Relaxed point defects in NiPtP4 (Pna21)

Each is one defect in a periodic cell, named by the atoms that it adds and removes. Nearby atoms may have rearranged, and its site needn't be the most stable one. Unless it was free, the lattice is the bulk crystal's, which may come from another functional.

One Pt vacancy (Ni16P64Pt15, charge +1, atomic moments summing to 0.7 μB), loosely relaxed in r2SCAN:
95
Lattice="-11.1965 0 0 -5.5982 11.1871 0 -5.5982 0 -11.1953" pbc="T T T"
Pt -8.361 1.435 -11.171
Pt -11.186 4.199 -11.185
Ni -19.611 7.012 -11.183
Ni -11.202 9.802 -11.193
P -14.668 3.593 -10.58
P -17.464 7.641 -10.627
P -11.867 7.664 -10.604
P -20.278 9.132 -10.596
P -14.675 9.11 -10.614
P -11.777 1.98 -10.528
P -8.962 3.655 -10.534
P -17.337 1.974 -10.449
P -17.573 4.709 -9.051
P -14.601 6.314 -9.09
P -9.007 6.324 -9.054
P -17.389 10.436 -9.069
P -11.8 10.454 -9.059
P -14.656 0.806 -8.983
P -9.063 0.811 -8.982
P -11.892 4.779 -8.991
Ni -11.196 1.393 -8.403
Ni -5.591 1.381 -8.381
Ni -14.026 4.187 -8.438
Ni -8.434 4.183 -8.375
Pt -16.814 6.963 -8.426
Pt -11.218 6.994 -8.387
Pt -19.602 9.785 -8.383
Pt -14.009 9.775 -8.391
P -13.339 2.075 -7.807
P -7.742 2.062 -7.789
P -16.176 3.514 -7.843
P -10.561 3.516 -7.802
P -13.42 7.559 -7.733
P -7.81 7.565 -7.732
P -16.212 9.19 -7.725
P -10.606 9.207 -7.72
P -10.606 0.718 -6.263
P -5.005 0.725 -6.255
P -13.408 4.867 -6.263
P -7.808 4.868 -6.263
P -16.138 6.406 -6.211
P -10.543 6.406 -6.184
P -18.928 10.369 -6.18
P -13.333 10.365 -6.185
Pt -13.995 1.396 -5.584
Pt -8.394 1.389 -5.581
Pt -11.202 4.186 -5.589
Pt -5.6 4.201 -5.597
Ni -14.01 6.988 -5.607
Ni -8.41 6.99 -5.611
Ni -16.805 9.778 -5.607
Ni -11.207 9.783 -5.601
P -17.466 7.661 -5.016
P -11.877 7.661 -5.005
P -14.674 9.11 -5.004
P -9.075 9.111 -5.003
P -11.79 1.968 -4.933
P -6.189 1.979 -4.933
P -14.593 3.62 -4.944
P -8.995 3.604 -4.943
P -14.577 6.323 -3.466
P -8.977 6.326 -3.485
P -17.378 10.455 -3.475
P -11.779 10.451 -3.464
P -9.047 0.81 -3.383
P -3.447 0.818 -3.377
P -11.837 4.769 -3.353
P -6.237 4.782 -3.393
Ni -11.179 1.398 -2.816
Ni -5.568 1.399 -2.805
Ni -13.956 4.204 -2.788
Ni -8.355 4.196 -2.836
Pt -11.193 6.98 -2.792
Pt -5.597 6.999 -2.796
Pt -13.99 9.782 -2.786
Pt -8.396 9.791 -2.788
P -10.429 3.479 -2.299
P -13.306 2.089 -2.197
P -7.703 2.068 -2.21
P -4.894 3.532 -2.201
P -13.4 7.566 -2.124
P -7.808 7.566 -2.136
P -16.198 9.227 -2.118
P -10.597 9.201 -2.127
P -4.986 0.732 -0.657
P -10.599 0.774 -0.667
P -7.819 4.855 -0.654
P -13.304 4.967 -0.568
P -10.566 6.341 -0.608
P -4.934 6.415 -0.591
P -13.319 10.362 -0.584
P -7.73 10.382 -0.582
Pt -8.387 1.394 -0.001
Ni -8.413 6.981 -0.018
Ni -11.198 9.783 -0.01

One Pt vacancy (Ni16P64Pt15, charge -1, atomic moments summing to 0.7 μB), loosely relaxed in r2SCAN:
95
Lattice="-11.1965 0 0 -5.5982 11.1871 0 -5.5982 0 -11.1953" pbc="T T T"
Pt -8.353 1.454 -11.175
Pt -11.199 4.201 -11.187
Ni -11.206 9.817 -11.19
P -14.735 3.558 -10.608
P -8.961 3.674 -10.559
P -17.469 7.637 -10.631
P -11.875 7.671 -10.603
P -20.282 9.135 -10.602
P -14.672 9.114 -10.617
P -11.777 1.985 -10.529
P -17.31 2.074 -10.422
P -17.562 4.67 -9.054
P -14.599 6.296 -9.097
P -9.004 6.319 -9.064
P -17.385 10.432 -9.076
P -11.792 10.463 -9.057
P -14.65 0.807 -8.988
P -9.059 0.818 -8.988
P -11.897 4.772 -8.998
Ni -11.194 1.39 -8.404
Ni -5.584 1.377 -8.373
Ni -14.017 4.18 -8.435
Ni -8.433 4.182 -8.381
Pt -16.812 6.955 -8.429
Pt -11.218 6.989 -8.39
Pt -19.598 9.781 -8.386
Pt -14.007 9.776 -8.394
P -13.335 2.075 -7.807
P -7.737 2.061 -7.79
P -16.161 3.504 -7.828
P -10.561 3.519 -7.798
P -13.425 7.552 -7.739
P -7.809 7.555 -7.737
P -16.211 9.184 -7.732
P -10.607 9.205 -7.721
P -10.605 0.717 -6.265
P -13.399 4.861 -6.267
P -7.805 4.858 -6.271
P -5 0.721 -6.248
P -16.136 6.399 -6.214
P -10.541 6.399 -6.183
P -18.927 10.366 -6.182
P -13.334 10.363 -6.184
Pt -13.988 1.392 -5.582
Pt -8.39 1.39 -5.582
Pt -11.196 4.184 -5.581
Pt -5.592 4.198 -5.595
Ni -14.009 6.987 -5.608
Ni -8.41 6.984 -5.61
Ni -16.804 9.773 -5.612
Ni -11.205 9.779 -5.599
P -17.464 7.655 -5.018
P -11.876 7.654 -5.006
P -14.675 9.109 -5.002
P -9.073 9.107 -5.001
P -11.783 1.97 -4.927
P -6.184 1.976 -4.927
P -14.583 3.621 -4.938
P -8.991 3.605 -4.934
P -14.576 6.322 -3.468
P -8.981 6.315 -3.474
P -17.38 10.46 -3.475
P -11.777 10.453 -3.461
P -9.053 0.819 -3.38
P -3.443 0.822 -3.373
P -6.238 4.783 -3.397
P -11.806 4.744 -3.332
Ni -11.177 1.403 -2.822
Ni -5.569 1.4 -2.803
Ni -13.968 4.207 -2.793
Ni -8.358 4.194 -2.844
Pt -11.195 6.983 -2.791
Pt -5.595 6.998 -2.794
Pt -13.993 9.788 -2.788
Pt -8.394 9.789 -2.786
P -13.295 2.098 -2.2
P -7.704 2.072 -2.212
P -10.414 3.483 -2.167
P -4.906 3.533 -2.204
P -13.401 7.572 -2.13
P -7.81 7.564 -2.131
P -16.205 9.231 -2.116
P -10.599 9.199 -2.124
P -4.98 0.737 -0.654
P -10.609 0.805 -0.652
P -7.852 4.84 -0.661
P -13.349 4.976 -0.652
P -10.578 6.328 -0.608
P -4.945 6.418 -0.589
P -13.319 10.364 -0.587
P -7.726 10.4 -0.579
Pt -8.375 1.393 -0.005
Ni -14.031 7.018 -0.001
Ni -8.419 6.987 -0.017
Ni -11.196 9.786 -0.008

One Pt vacancy (Ni16P64Pt15, charge -3, atomic moments summing to 0.7 μB), loosely relaxed in r2SCAN:
95
Lattice="-11.1965 0 0 -5.5982 11.1871 0 -5.5982 0 -11.1953" pbc="T T T"
Pt -8.363 1.433 -11.181
Pt -11.198 4.196 -11.183
P -14.756 3.574 -10.601
P -8.951 3.668 -10.56
P -17.445 7.622 -10.64
P -11.868 7.671 -10.607
P -20.274 9.123 -10.604
P -14.669 9.104 -10.614
P -11.785 1.985 -10.531
P -17.336 2.076 -10.46
P -17.527 4.718 -9.101
P -14.595 6.302 -9.096
P -8.994 6.315 -9.071
P -17.38 10.441 -9.077
P -11.785 10.466 -9.07
P -14.656 0.814 -8.991
P -9.055 0.822 -8.99
P -11.885 4.773 -8.993
Ni -11.196 1.392 -8.406
Ni -5.587 1.381 -8.389
Ni -14.006 4.191 -8.426
Ni -8.417 4.19 -8.385
Pt -16.805 6.966 -8.416
Pt -11.204 6.988 -8.392
Pt -19.595 9.785 -8.391
Pt -14.002 9.781 -8.396
P -13.337 2.081 -7.812
P -7.729 2.074 -7.8
P -16.16 3.53 -7.841
P -10.556 3.517 -7.793
P -13.417 7.555 -7.738
P -7.805 7.556 -7.741
P -16.206 9.191 -7.732
P -10.608 9.205 -7.728
P -10.609 0.724 -6.263
P -5.003 0.723 -6.254
P -13.399 4.862 -6.263
P -7.808 4.855 -6.279
P -16.134 6.399 -6.208
P -10.539 6.4 -6.181
P -18.928 10.367 -6.187
P -13.335 10.363 -6.186
Pt -13.989 1.393 -5.586
Pt -8.391 1.394 -5.584
Pt -11.195 4.187 -5.568
Pt -5.598 4.197 -5.599
Ni -14.008 6.988 -5.605
Ni -8.41 6.983 -5.609
Ni -16.804 9.778 -5.61
Ni -11.204 9.782 -5.603
P -17.462 7.656 -5.015
P -11.875 7.658 -5.005
P -14.674 9.107 -5
P -9.073 9.107 -5.005
P -11.786 1.975 -4.922
P -6.185 1.978 -4.931
P -14.588 3.617 -4.94
P -8.989 3.612 -4.925
P -14.576 6.318 -3.459
P -8.986 6.312 -3.465
P -17.382 10.458 -3.471
P -11.776 10.455 -3.463
P -9.06 0.822 -3.378
P -3.448 0.818 -3.376
P -6.245 4.784 -3.397
P -11.822 4.745 -3.322
Ni -11.184 1.4 -2.815
Ni -5.58 1.401 -2.804
Ni -13.988 4.199 -2.798
Ni -8.37 4.193 -2.832
Pt -11.197 6.986 -2.781
Pt -5.595 6.996 -2.791
Pt -13.995 9.786 -2.788
Pt -8.398 9.781 -2.788
P -13.306 2.094 -2.2
P -7.716 2.077 -2.207
P -4.918 3.528 -2.2
P -10.447 3.493 -2.118
P -13.399 7.569 -2.122
P -7.813 7.558 -2.121
P -16.205 9.22 -2.117
P -10.605 9.196 -2.119
P -4.991 0.734 -0.657
P -7.855 4.839 -0.651
P -13.318 4.954 -0.658
P -10.619 0.784 -0.646
P -10.554 6.275 -0.599
P -4.938 6.409 -0.586
P -13.32 10.366 -0.585
P -7.727 10.389 -0.582
Pt -8.379 1.398 0.001
Ni -14.028 7.004 -0.003
Ni -8.406 6.996 -0.009
Ni -11.195 9.785 -0.009
Ni -5.605 9.81 -0.002

One interstitial Ni atom (Ni17P64Pt16, charge +2), loosely relaxed in r2SCAN:
97
Lattice="-11.1965 0 0 -5.5982 11.1871 0 -5.5982 0 -11.1953" pbc="T T T"
Pt -13.995 1.408 -11.168
Pt -8.4 1.403 -11.177
Pt -16.803 4.215 -11.162
Pt -11.202 4.2 -11.181
P -17.475 7.665 -10.601
P -11.872 7.667 -10.599
P -20.276 9.113 -10.605
P -14.669 9.11 -10.607
P -17.394 1.993 -10.504
P -11.791 1.984 -10.544
P -14.602 3.625 -10.518
P -9.001 3.617 -10.525
P -14.593 6.327 -9.063
P -8.996 6.327 -9.068
P -17.393 10.444 -9.097
P -11.788 10.461 -9.07
P -14.679 0.809 -8.987
P -9.057 0.806 -9.001
P -17.47 4.791 -8.971
P -11.882 4.79 -8.993
Ni -11.211 1.41 -8.466
Ni -5.603 1.402 -8.399
Ni -14.003 4.2 -8.404
Ni -8.402 4.2 -8.405
Pt -16.804 6.993 -8.394
Pt -11.206 7 -8.391
Pt -19.605 9.785 -8.399
Pt -14.003 9.785 -8.396
P -13.358 2.082 -7.816
P -7.735 2.078 -7.809
P -16.142 3.523 -7.793
P -10.548 3.543 -7.812
P -16.204 9.2 -7.756
P -13.407 7.574 -7.727
P -7.812 7.571 -7.731
P -10.605 9.214 -7.727
P -10.643 0.8 -6.466
P -5.011 0.721 -6.278
P -13.414 4.865 -6.269
P -7.814 4.874 -6.267
P -16.127 6.406 -6.197
P -10.539 6.418 -6.192
P -18.943 10.357 -6.203
P -13.324 10.37 -6.2
Ni -16.837 9.668 -5.662
Pt -14.007 1.398 -5.587
Pt -8.356 1.406 -5.599
Pt -11.2 4.218 -5.588
Pt -5.603 4.194 -5.585
Ni -14.007 6.986 -5.609
Ni -8.414 6.986 -5.608
Ni -11.205 9.783 -5.609
P -17.486 7.611 -5.005
P -11.874 7.664 -5.003
P -14.664 9.11 -5.014
P -9.092 9.107 -5.021
P -11.833 2.03 -4.936
P -6.167 1.965 -4.927
P -14.596 3.616 -4.933
P -8.992 3.623 -4.941
Ni -10.477 0.366 -4.462
P -14.589 6.323 -3.478
P -8.995 6.329 -3.477
P -17.406 10.218 -3.512
P -11.744 10.46 -3.467
P -3.427 0.816 -3.378
P -11.874 4.797 -3.39
P -6.268 4.772 -3.396
P -8.845 0.804 -3.296
Ni -5.57 1.404 -2.793
Ni -14.004 4.209 -2.805
Ni -8.397 4.214 -2.802
Pt -11.198 7.002 -2.79
Pt -5.595 6.966 -2.784
Pt -13.949 9.772 -2.761
Pt -8.399 9.769 -2.792
Ni -11.247 1.548 -2.658
P -2.155 2.121 -2.172
P -4.932 3.526 -2.2
P -10.537 3.608 -2.159
P -7.675 2.154 -2.141
P -13.4 7.551 -2.128
P -7.807 7.55 -2.124
P -16.168 9.161 -2.091
P -10.597 9.213 -2.112
P -5.004 0.737 -0.671
P -13.414 4.871 -0.66
P -10.617 0.758 -0.643
P -7.817 4.882 -0.649
P -10.537 6.422 -0.583
P -4.938 6.408 -0.585
P -13.324 10.374 -0.568
P -7.731 10.373 -0.584
Ni -14.011 6.99 -0.007
Ni -8.412 6.996 -0.003
Ni -11.2 9.789 -0.012
Ni -5.608 9.792 -0.007

One interstitial Ni atom (Ni17P64Pt16, charge -2), loosely relaxed in r2SCAN:
97
Lattice="-11.1965 0 0 -5.5982 11.1871 0 -5.5982 0 -11.1953" pbc="T T T"
Pt -13.996 1.406 -11.172
Pt -8.395 1.405 -11.179
Pt -16.799 4.205 -11.166
Pt -11.193 4.202 -11.177
Ni -14.008 7.004 -11.189
Ni -16.812 9.814 -11.179
P -17.48 7.682 -10.575
P -11.891 7.708 -10.641
P -20.285 9.125 -10.591
P -14.682 9.12 -10.588
P -17.389 1.987 -10.522
P -11.791 1.988 -10.524
P -14.593 3.618 -10.516
P -8.985 3.627 -10.529
P -8.989 6.336 -9.124
P -17.396 10.467 -9.055
P -11.791 10.467 -9.054
P -14.671 0.822 -8.972
P -9.07 0.819 -8.975
P -17.457 4.792 -8.97
P -11.883 4.786 -9.002
P -14.595 6.328 -9.048
Pt -11.245 7.029 -8.463
Ni -11.203 1.395 -8.406
Ni -5.6 1.415 -8.397
Ni -13.999 4.196 -8.395
Ni -8.383 4.19 -8.405
Pt -16.809 7.007 -8.382
Pt -19.612 9.796 -8.385
Pt -14.009 9.792 -8.378
P -13.334 2.075 -7.791
P -7.733 2.078 -7.79
P -16.133 3.523 -7.782
P -10.542 3.501 -7.808
P -13.405 7.573 -7.711
P -7.809 7.581 -7.744
P -16.216 9.213 -7.712
P -10.622 9.201 -7.703
P -10.162 6.03 -6.711
P -10.6 0.721 -6.258
P -5.008 0.734 -6.268
P -13.376 4.875 -6.269
P -7.763 4.881 -6.271
P -16.121 6.405 -6.179
P -18.934 10.37 -6.176
P -13.339 10.384 -6.175
Pt -13.992 1.393 -5.58
Pt -8.385 1.405 -5.575
Pt -11.214 4.074 -5.591
Pt -5.58 4.185 -5.571
Ni -14.025 7.013 -5.589
Ni -8.284 7.022 -5.623
Ni -16.797 9.798 -5.597
Ni -11.221 9.818 -5.602
P -17.435 7.679 -4.992
P -14.681 9.132 -4.994
P -9.071 9.081 -5.012
P -11.801 1.936 -4.911
P -6.18 1.981 -4.926
P -14.569 3.625 -4.929
P -8.962 3.611 -4.92
P -11.978 7.781 -4.944
Ni -10.487 6.341 -4.762
P -14.589 6.332 -3.469
P -17.395 10.459 -3.469
P -11.796 10.467 -3.465
P -9.069 0.833 -3.376
P -3.47 0.815 -3.385
P -11.838 4.828 -3.393
P -6.241 4.791 -3.383
P -8.929 6.256 -3.383
Ni -11.198 1.403 -2.792
Ni -5.591 1.403 -2.8
Ni -13.979 4.213 -2.803
Ni -8.363 4.184 -2.764
Pt -5.59 7.007 -2.782
Pt -14.024 9.811 -2.782
Pt -8.414 9.786 -2.784
Pt -11.286 7.079 -2.619
P -13.33 2.085 -2.2
P -7.722 2.071 -2.19
P -10.529 3.539 -2.19
P -4.923 3.523 -2.193
P -13.464 7.607 -2.103
P -7.797 7.593 -2.105
P -16.217 9.224 -2.119
P -10.624 9.254 -2.084
P -10.61 0.744 -0.656
P -5.01 0.744 -0.659
P -13.404 4.885 -0.667
P -7.803 4.868 -0.646
P -4.937 6.424 -0.58
P -13.343 10.382 -0.574
P -7.744 10.381 -0.58
P -10.533 6.42 -0.536
Ni -14.015 7.016 -0.007
Ni -5.615 9.81 -0.015

One interstitial Ni atom (Ni17P64Pt16, charge +1, atomic moments summing to 0.7 μB), loosely relaxed in r2SCAN:
97
Lattice="-11.1965 0 0 -5.5982 11.1871 0 -5.5982 0 -11.1953" pbc="T T T"
Pt -13.996 1.409 -11.169
Pt -8.401 1.405 -11.184
Pt -16.798 4.216 -11.172
Pt -11.199 4.199 -11.185
P -11.791 1.987 -10.55
P -17.473 7.67 -10.602
P -11.872 7.668 -10.597
P -20.275 9.111 -10.602
P -14.673 9.115 -10.604
P -17.395 1.994 -10.512
P -14.598 3.625 -10.519
P -8.996 3.62 -10.528
P -14.594 6.327 -9.065
P -8.996 6.327 -9.067
P -17.394 10.447 -9.096
P -11.791 10.462 -9.068
P -14.679 0.809 -8.987
P -9.058 0.809 -9.005
P -17.467 4.786 -8.979
P -11.877 4.794 -8.995
Ni -11.211 1.413 -8.471
Ni -5.602 1.401 -8.4
Ni -14 4.201 -8.406
Ni -8.4 4.201 -8.405
Pt -16.806 6.991 -8.393
Pt -11.209 6.999 -8.387
Pt -19.609 9.787 -8.393
Pt -14.007 9.787 -8.392
P -13.353 2.082 -7.818
P -7.735 2.08 -7.813
P -16.14 3.519 -7.798
P -10.544 3.543 -7.814
P -13.411 7.575 -7.726
P -7.812 7.572 -7.729
P -16.21 9.201 -7.75
P -10.611 9.21 -7.725
P -10.634 0.816 -6.466
P -5.012 0.72 -6.273
P -13.41 4.866 -6.268
P -7.81 4.87 -6.268
P -16.13 6.4 -6.193
P -10.538 6.416 -6.187
P -18.944 10.353 -6.198
P -13.329 10.373 -6.198
Ni -16.848 9.659 -5.66
Pt -14.003 1.397 -5.591
Pt -8.357 1.415 -5.604
Pt -11.196 4.213 -5.589
Pt -5.597 4.191 -5.589
Ni -14.008 6.986 -5.607
Ni -8.415 6.984 -5.606
Ni -11.21 9.785 -5.607
P -17.486 7.614 -5.002
P -11.877 7.665 -5.004
P -14.672 9.114 -5.011
P -9.094 9.105 -5.015
P -11.821 2.016 -4.945
P -6.171 1.973 -4.93
P -14.59 3.615 -4.932
P -8.988 3.626 -4.931
Ni -10.463 0.333 -4.475
P -14.589 6.32 -3.475
P -8.994 6.328 -3.473
P -17.416 10.264 -3.478
P -11.755 10.459 -3.47
P -3.444 0.816 -3.384
P -11.863 4.793 -3.39
P -6.26 4.778 -3.396
P -8.863 0.823 -3.288
Ni -5.571 1.405 -2.797
Ni -13.996 4.206 -2.806
Ni -8.389 4.221 -2.799
Pt -11.201 6.996 -2.789
Pt -5.597 6.969 -2.779
Pt -13.958 9.781 -2.76
Pt -8.411 9.775 -2.787
Ni -11.235 1.521 -2.661
P -2.146 2.102 -2.184
P -4.926 3.527 -2.203
P -10.53 3.577 -2.17
P -7.667 2.156 -2.141
P -13.403 7.556 -2.129
P -7.809 7.558 -2.123
P -16.175 9.166 -2.086
P -10.607 9.208 -2.117
P -5.005 0.731 -0.671
P -13.41 4.872 -0.666
P -7.814 4.881 -0.655
P -10.616 0.751 -0.641
P -10.536 6.421 -0.583
P -4.936 6.407 -0.579
P -13.326 10.375 -0.567
P -7.735 10.376 -0.584
Ni -14.009 6.991 -0.007
Ni -8.41 6.997 -0.002
Ni -11.203 9.792 -0.012
Ni -5.61 9.79 -0.001

One interstitial Ni atom (Ni17P64Pt16, charge -1, atomic moments summing to 0.8 μB), loosely relaxed in r2SCAN:
97
Lattice="-11.1965 0 0 -5.5982 11.1871 0 -5.5982 0 -11.1953" pbc="T T T"
Pt -13.998 1.406 -11.175
Pt -8.398 1.409 -11.182
Pt -16.795 4.204 -11.167
Pt -11.196 4.199 -11.183
Ni -14.008 7.006 -11.188
Ni -16.812 9.814 -11.178
P -17.479 7.684 -10.57
P -11.891 7.703 -10.64
P -20.283 9.128 -10.595
P -14.681 9.125 -10.589
P -17.391 1.986 -10.523
P -11.794 1.985 -10.525
P -14.595 3.617 -10.514
P -8.988 3.626 -10.53
P -8.974 6.341 -9.121
P -17.395 10.469 -9.054
P -11.792 10.47 -9.059
P -14.669 0.821 -8.975
P -9.068 0.82 -8.98
P -17.457 4.792 -8.973
P -11.883 4.782 -9.009
P -14.591 6.33 -9.049
Pt -11.234 7.022 -8.468
Ni -11.2 1.395 -8.407
Ni -5.598 1.411 -8.399
Ni -13.997 4.198 -8.396
Ni -8.389 4.198 -8.403
Pt -16.802 7.003 -8.376
Pt -19.611 9.796 -8.384
Pt -14.008 9.795 -8.377
P -13.332 2.074 -7.792
P -7.732 2.078 -7.794
P -16.132 3.52 -7.787
P -10.543 3.499 -7.818
P -13.401 7.577 -7.716
P -7.801 7.587 -7.747
P -16.213 9.214 -7.713
P -10.622 9.206 -7.713
P -10.198 6.078 -6.681
P -10.603 0.721 -6.258
P -5.01 0.732 -6.266
P -13.388 4.865 -6.264
P -7.765 4.864 -6.263
P -16.121 6.407 -6.176
P -18.933 10.372 -6.178
P -13.338 10.383 -6.178
Pt -13.993 1.394 -5.582
Pt -8.386 1.402 -5.581
Pt -11.201 4.09 -5.606
Pt -5.58 4.186 -5.576
Ni -14.018 7.007 -5.592
Ni -8.291 7.012 -5.641
Ni -16.798 9.797 -5.599
Ni -11.22 9.813 -5.606
P -17.438 7.679 -4.991
P -14.68 9.129 -4.995
P -9.071 9.084 -5.013
P -11.801 1.947 -4.912
P -6.182 1.98 -4.925
P -14.574 3.619 -4.925
P -8.965 3.601 -4.917
P -11.978 7.779 -4.935
Ni -10.478 6.349 -4.737
P -14.589 6.332 -3.465
P -17.395 10.462 -3.471
P -11.797 10.465 -3.465
P -9.067 0.828 -3.38
P -3.469 0.816 -3.386
P -11.839 4.826 -3.39
P -6.243 4.788 -3.384
P -8.927 6.26 -3.359
Ni -11.195 1.403 -2.796
Ni -5.59 1.401 -2.801
Ni -13.981 4.211 -2.805
Ni -8.366 4.18 -2.764
Pt -5.592 7.003 -2.779
Pt -14.024 9.808 -2.777
Pt -8.415 9.79 -2.783
Pt -11.286 7.079 -2.609
P -13.328 2.085 -2.203
P -7.722 2.068 -2.192
P -10.528 3.534 -2.191
P -4.923 3.519 -2.197
P -13.463 7.606 -2.098
P -7.793 7.601 -2.102
P -16.218 9.224 -2.12
P -10.622 9.255 -2.082
P -10.611 0.741 -0.659
P -5.011 0.742 -0.66
P -13.405 4.881 -0.667
P -7.807 4.866 -0.645
P -4.94 6.42 -0.581
P -13.341 10.384 -0.576
P -7.744 10.385 -0.581
P -10.535 6.421 -0.527
Ni -14.017 7.011 -0.006
Ni -5.616 9.808 -0.014

One interstitial Pt atom (Ni16P64Pt17, charge +2), loosely relaxed in r2SCAN:
97
Lattice="-11.1965 0 0 -5.5982 11.1871 0 -5.5982 0 -11.1953" pbc="T T T"
Pt -14.005 1.412 -11.174
Pt -8.413 1.414 -11.178
Pt -16.817 4.236 -11.157
Pt -11.21 4.198 -11.18
Ni -14.02 6.996 -11.192
P -17.485 7.679 -10.593
P -11.881 7.669 -10.599
P -20.282 9.116 -10.603
P -14.674 9.116 -10.609
P -17.399 2 -10.503
P -11.795 1.984 -10.544
P -14.617 3.63 -10.511
P -9.01 3.624 -10.516
P -14.602 6.328 -9.066
P -9.003 6.331 -9.067
P -17.393 10.45 -9.09
P -11.791 10.467 -9.083
P -14.683 0.809 -8.994
P -9.069 0.807 -9.005
P -17.478 4.793 -8.968
P -11.887 4.797 -8.993
Ni -11.21 1.414 -8.471
Ni -5.602 1.405 -8.403
Ni -14.005 4.203 -8.406
Ni -8.407 4.207 -8.404
Pt -16.812 6.993 -8.392
Pt -11.215 7.004 -8.39
Pt -19.611 9.79 -8.4
Pt -14.008 9.79 -8.407
P -13.353 2.082 -7.827
P -7.732 2.087 -7.837
P -16.141 3.522 -7.801
P -10.546 3.556 -7.81
P -16.208 9.196 -7.756
P -13.414 7.576 -7.733
P -7.815 7.575 -7.732
P -10.61 9.212 -7.741
P -10.641 0.949 -6.43
P -4.994 0.711 -6.292
P -13.413 4.867 -6.276
P -7.81 4.874 -6.276
P -16.121 6.389 -6.201
P -10.539 6.428 -6.196
P -18.937 10.35 -6.213
P -13.314 10.371 -6.23
Ni -16.862 9.575 -5.675
Pt -13.996 1.396 -5.602
Pt -8.316 1.432 -5.628
Pt -11.201 4.242 -5.586
Pt -5.594 4.188 -5.594
Ni -14.005 6.977 -5.617
Ni -8.42 6.981 -5.61
Ni -11.202 9.784 -5.624
P -6.305 7.553 -4.993
P -11.875 7.668 -5.01
P -14.635 9.087 -5.031
P -9.1 9.103 -5.033
P -6.122 1.975 -4.945
P -11.843 2.063 -4.944
P -14.591 3.616 -4.938
P -8.989 3.641 -4.939
Pt -10.399 0.257 -4.272
P -14.602 6.318 -3.482
P -9.012 6.326 -3.478
P -17.459 9.948 -3.549
P -11.71 10.443 -3.487
P -3.399 0.809 -3.386
P -11.898 4.828 -3.4
P -6.276 4.76 -3.404
P -8.517 0.802 -3.338
Ni -5.544 1.406 -2.794
Ni -14.03 4.23 -2.809
Ni -8.413 4.217 -2.801
Pt -5.601 6.923 -2.766
Pt -11.21 7.007 -2.786
Pt -13.911 9.742 -2.769
Pt -8.413 9.75 -2.789
Ni -11.347 1.683 -2.601
P -2.212 2.182 -2.152
P -4.938 3.533 -2.196
P -7.635 2.217 -2.089
P -10.583 3.655 -2.141
P -13.408 7.535 -2.124
P -7.824 7.527 -2.109
P -16.156 9.103 -2.059
P -10.604 9.204 -2.098
P -5.007 0.732 -0.664
P -10.627 0.784 -0.664
P -13.428 4.885 -0.655
P -7.828 4.885 -0.643
P -10.549 6.437 -0.574
P -4.942 6.399 -0.566
P -13.327 10.372 -0.566
P -7.735 10.382 -0.59
Ni -14.021 6.995 -0.002
Ni -11.206 9.795 -0.008
Ni -5.614 9.794 -0.013

One interstitial Pt atom (Ni16P64Pt17, charge +4), loosely relaxed in r2SCAN:
97
Lattice="-11.1965 0 0 -5.5982 11.1871 0 -5.5982 0 -11.1953" pbc="T T T"
Pt -13.99 1.412 -11.157
Pt -8.391 1.412 -11.187
Pt -16.8 4.214 -11.19
Pt -11.198 4.219 -11.166
Ni -14.001 7.026 -11.153
Ni -16.799 9.811 -11.191
Ni -11.2 9.823 -11.181
P -17.479 7.694 -10.588
P -11.86 7.7 -10.578
P -20.27 9.141 -10.6
P -14.675 9.141 -10.585
P -17.392 1.995 -10.526
P -11.787 2 -10.506
P -14.605 3.629 -10.521
P -8.981 3.631 -10.536
P -14.58 6.346 -9.056
P -8.991 6.346 -9.09
P -17.378 10.487 -9.064
P -11.783 10.48 -9.071
P -14.65 0.832 -8.976
P -9.066 0.825 -8.991
P -17.459 4.805 -9.005
P -11.871 4.808 -8.98
Ni -11.184 1.419 -8.405
Ni -5.588 1.415 -8.409
Ni -13.982 4.218 -8.406
Ni -8.396 4.206 -8.446
Pt -16.789 7.01 -8.386
Pt -11.201 7.022 -8.388
Pt -19.592 9.814 -8.395
Pt -13.998 9.811 -8.384
P -16.094 3.529 -7.874
P -13.32 2.099 -7.798
P -7.731 2.084 -7.817
P -10.524 3.537 -7.815
P -7.797 7.606 -7.788
P -13.397 7.599 -7.726
P -16.199 9.243 -7.715
P -10.601 9.244 -7.729
P -7.825 4.81 -6.363
P -4.968 0.725 -6.298
P -10.608 0.767 -6.283
P -13.378 4.901 -6.262
P -16.064 6.418 -6.22
P -10.544 6.458 -6.201
P -18.926 10.394 -6.188
P -13.323 10.379 -6.194
Pt -5.525 4.152 -5.707
Ni -8.443 7.086 -5.737
Pt -13.977 1.419 -5.595
Pt -8.406 1.397 -5.601
Pt -11.193 4.231 -5.595
Ni -13.986 7.014 -5.604
Ni -16.79 9.83 -5.614
Ni -11.196 9.819 -5.602
P -6.213 1.916 -4.966
P -14.555 3.634 -4.956
P -9.044 3.593 -4.983
P -17.38 7.677 -5.019
P -11.865 7.701 -4.998
P -14.66 9.138 -5.01
P -9.075 9.14 -5.011
P -11.785 1.99 -4.929
Pt -7.136 5.639 -4.184
P -14.598 6.354 -3.461
P -11.779 10.439 -3.479
P -17.382 10.481 -3.47
P -9.077 0.804 -3.409
P -3.44 0.816 -3.402
P -6.323 3.748 -3.353
P -11.877 4.809 -3.395
P -9.005 6.367 -3.189
Ni -11.19 1.408 -2.804
Ni -5.571 1.362 -2.794
Ni -13.973 4.217 -2.812
Pt -11.218 7.025 -2.765
Pt -13.987 9.813 -2.784
Pt -8.396 9.811 -2.778
Ni -8.488 4.083 -2.718
Pt -5.542 7.168 -2.717
P -7.758 1.989 -2.167
P -13.309 2.072 -2.206
P -10.596 3.504 -2.188
P -13.415 7.594 -2.128
P -10.597 9.228 -2.111
P -16.172 9.315 -2.074
P -4.736 3.44 -2.049
P -7.768 7.678 -1.997
P -10.6 0.75 -0.651
P -13.399 4.895 -0.66
P -4.999 0.744 -0.649
P -7.81 4.89 -0.614
P -4.93 6.456 -0.574
P -13.321 10.391 -0.575
P -7.726 10.396 -0.57
P -10.542 6.435 -0.544
Ni -14.003 7.018 -0.005
